Relaxed structures: P-3m1 MgO2H2(0001) on P-3m1 CaMg2N2(0001)

4 cells of MgO2H2(0001) on 3 of CaMg2N2(0001), with [2-1-10] along [1-100]; the film is strained by −2.2% and −2.2% in the plane and +1.0% along its normal. The learned potential PET-MAD placed the film on the substrate, for up to three pairs of terminations. DFT then relaxed up to 6 Å on each side of the interface, with the rest of the substrate held and the rest of the film rigid, and the same atoms of each slab alone.

The interface (9 Ca, 32 H, 34 Mg, 18 N and 32 O atoms), relaxed in r2SCAN+rVV10:
125
Lattice="0 6.1023 0 -5.2847 -3.0511 0 0 0 50.4" pbc="T T F"
Mg -3.523 -2.032 7.47
Mg -1.761 1.019 7.47
Mg 0 4.07 7.47
N -5.284 -1.016 8.061
N -1.761 -1.016 8.061
N -3.522 2.035 8.061
Ca -5.278 -3.047 9.663
Ca -3.517 0.004 9.663
Ca -1.755 3.055 9.663
N -5.284 1.017 11.289
N -1.761 1.017 11.289
N -3.522 4.068 11.289
Mg -5.284 -1.017 11.834
Mg -1.761 -1.017 11.834
Mg -3.523 2.034 11.834
Mg -3.523 -2.034 13.523
Mg -1.762 1.017 13.523
Mg 0 4.068 13.523
N -1.762 -1.017 14.081
N -3.523 2.034 14.081
N 0 2.034 14.081
Ca -3.523 0 15.698
Ca 0 0 15.698
Ca -1.762 3.051 15.698
N -3.523 -2.034 17.314
N -1.762 1.017 17.314
N 0 4.068 17.314
Mg -1.762 -1.017 17.873
Mg -3.523 2.034 17.873
Mg 0 2.034 17.873
Mg -3.529 -2.035 19.564
Mg -1.756 1.013 19.564
Mg -0.004 4.076 19.56
N -1.768 -1.016 20.126
N -3.517 2.03 20.123
N -0.004 2.041 20.126
Ca -3.555 -0.001 21.714
Ca -1.767 3.07 21.719
Ca -5.248 3.035 21.761
N -3.549 -2.048 23.26
N -1.713 0.992 23.283
N -0.003 4.11 23.291
Mg -5.202 -0.966 24.005
Mg -1.806 5.004 23.956
Mg -3.524 2.052 24.055
H -1.819 1.041 24.315
H -0.128 3.757 25.009
H -0.059 6.036 25
H -3.247 -1.785 25.092
O -2.759 -1.337 25.847
O -0.184 3.171 25.842
O -0.221 0.165 25.923
O -2.937 1.757 25.895
Mg -3.709 0.209 26.924
Mg -1.195 1.711 26.925
Mg -3.725 3.181 27.056
Mg -1.082 4.711 27.065
O -4.646 -1.345 27.963
O -1.973 0.153 28.023
O -4.63 1.675 28.102
O -1.974 3.222 28.091
H -4.615 -1.323 28.922
H -2.034 0.178 28.981
H -1.896 3.163 29.046
H -4.702 1.704 29.059
H -2.842 -1.409 29.64
H -0.259 0.22 29.64
H -2.929 1.705 29.64
H -0.166 3.207 29.64
O -2.871 -1.36 30.598
O -0.229 0.166 30.598
O -2.871 1.691 30.598
O -0.229 3.217 30.598
Mg -3.751 0.166 31.654
Mg -1.108 1.691 31.654
Mg -3.751 3.217 31.654
Mg -1.108 4.742 31.654
O -4.631 -1.361 32.708
O -1.989 0.164 32.708
O -4.631 1.69 32.708
O -1.989 3.215 32.708
H -4.63 -1.362 33.672
H -1.988 0.164 33.672
H -4.63 1.689 33.672
H -1.988 3.215 33.672
H -2.869 -1.361 34.254
H -0.227 0.165 34.254
H -2.869 1.69 34.254
H -0.227 3.216 34.254
O -2.871 -1.36 35.217
O -0.229 0.166 35.217
O -2.871 1.691 35.217
O -0.229 3.217 35.217
Mg -3.751 0.166 36.273
Mg -1.108 1.691 36.273
Mg -3.751 3.217 36.273
Mg -1.108 4.742 36.273
O -4.631 -1.361 37.327
O -1.989 0.164 37.327
O -4.631 1.69 37.327
O -1.989 3.215 37.327
H -4.63 -1.362 38.291
H -1.988 0.164 38.291
H -4.63 1.689 38.291
H -1.988 3.215 38.291
H -2.87 -1.362 38.92
H -0.227 0.163 38.92
H -2.87 1.689 38.92
H -0.227 3.214 38.92
O -2.866 -1.364 39.878
O -0.224 0.162 39.878
O -2.866 1.688 39.878
O -0.224 3.213 39.878
Mg -3.747 0.163 40.941
Mg -1.105 1.688 40.941
Mg -3.747 3.214 40.941
Mg -1.105 4.739 40.941
O -4.628 -1.365 41.981
O -1.986 0.161 41.981
O -4.628 1.687 41.981
O -1.986 3.212 41.981
H -4.619 -1.366 42.935
H -1.977 0.159 42.935
H -4.619 1.685 42.935
H -1.977 3.211 42.935

The strained slab of P-3m1 MgO2H2(0001) alone (32 H, 16 Mg and 32 O atoms), relaxed in r2SCAN+rVV10:
80
Lattice="0 6.1023 0 -5.2847 -3.0511 0 0 0 32" pbc="T T F"
H -2.869 -1.362 7.023
H -0.227 0.164 7.023
H -2.869 1.689 7.023
H -0.227 3.215 7.023
O -2.873 -1.359 7.977
O -0.23 0.167 7.977
O -2.873 1.692 7.977
O -0.23 3.218 7.977
Mg -3.753 0.167 9.025
Mg -1.111 1.692 9.025
Mg -3.753 3.218 9.025
Mg -1.111 4.744 9.025
O -4.634 -1.359 10.083
O -1.992 0.167 10.083
O -4.634 1.692 10.083
O -1.992 3.218 10.083
H -4.635 -1.359 11.043
H -1.992 0.166 11.043
H -4.635 1.692 11.043
H -1.992 3.218 11.043
H -2.874 -1.359 11.675
H -0.232 0.166 11.675
H -2.874 1.692 11.675
H -0.232 3.217 11.675
O -2.876 -1.359 12.634
O -0.234 0.167 12.634
O -2.876 1.693 12.634
O -0.234 3.218 12.634
Mg -3.756 0.167 13.69
Mg -1.114 1.692 13.69
Mg -3.756 3.218 13.69
Mg -1.114 4.744 13.69
O -4.637 -1.36 14.744
O -1.994 0.166 14.744
O -4.637 1.691 14.744
O -1.994 3.217 14.744
H -4.636 -1.361 15.708
H -1.993 0.165 15.708
H -4.636 1.69 15.708
H -1.993 3.216 15.708
H -2.875 -1.36 16.29
H -0.232 0.166 16.29
H -2.875 1.692 16.29
H -0.232 3.217 16.29
O -2.876 -1.359 17.254
O -0.234 0.167 17.254
O -2.876 1.693 17.254
O -0.234 3.218 17.254
Mg -3.756 0.167 18.309
Mg -1.114 1.692 18.309
Mg -3.756 3.218 18.309
Mg -1.114 4.744 18.309
O -4.637 -1.36 19.363
O -1.994 0.166 19.363
O -4.637 1.691 19.363
O -1.994 3.217 19.363
H -4.636 -1.361 20.327
H -1.993 0.165 20.327
H -4.636 1.69 20.327
H -1.993 3.216 20.327
H -2.875 -1.361 20.957
H -0.233 0.164 20.957
H -2.875 1.69 20.957
H -0.233 3.216 20.957
O -2.872 -1.362 21.915
O -0.229 0.163 21.915
O -2.872 1.689 21.915
O -0.229 3.214 21.915
Mg -3.753 0.164 22.977
Mg -1.11 1.689 22.977
Mg -3.753 3.215 22.977
Mg -1.11 4.74 22.977
O -4.634 -1.363 24.017
O -1.991 0.162 24.017
O -4.634 1.688 24.017
O -1.991 3.213 24.017
H -4.625 -1.365 24.971
H -1.982 0.161 24.971
H -4.625 1.686 24.971
H -1.982 3.212 24.971
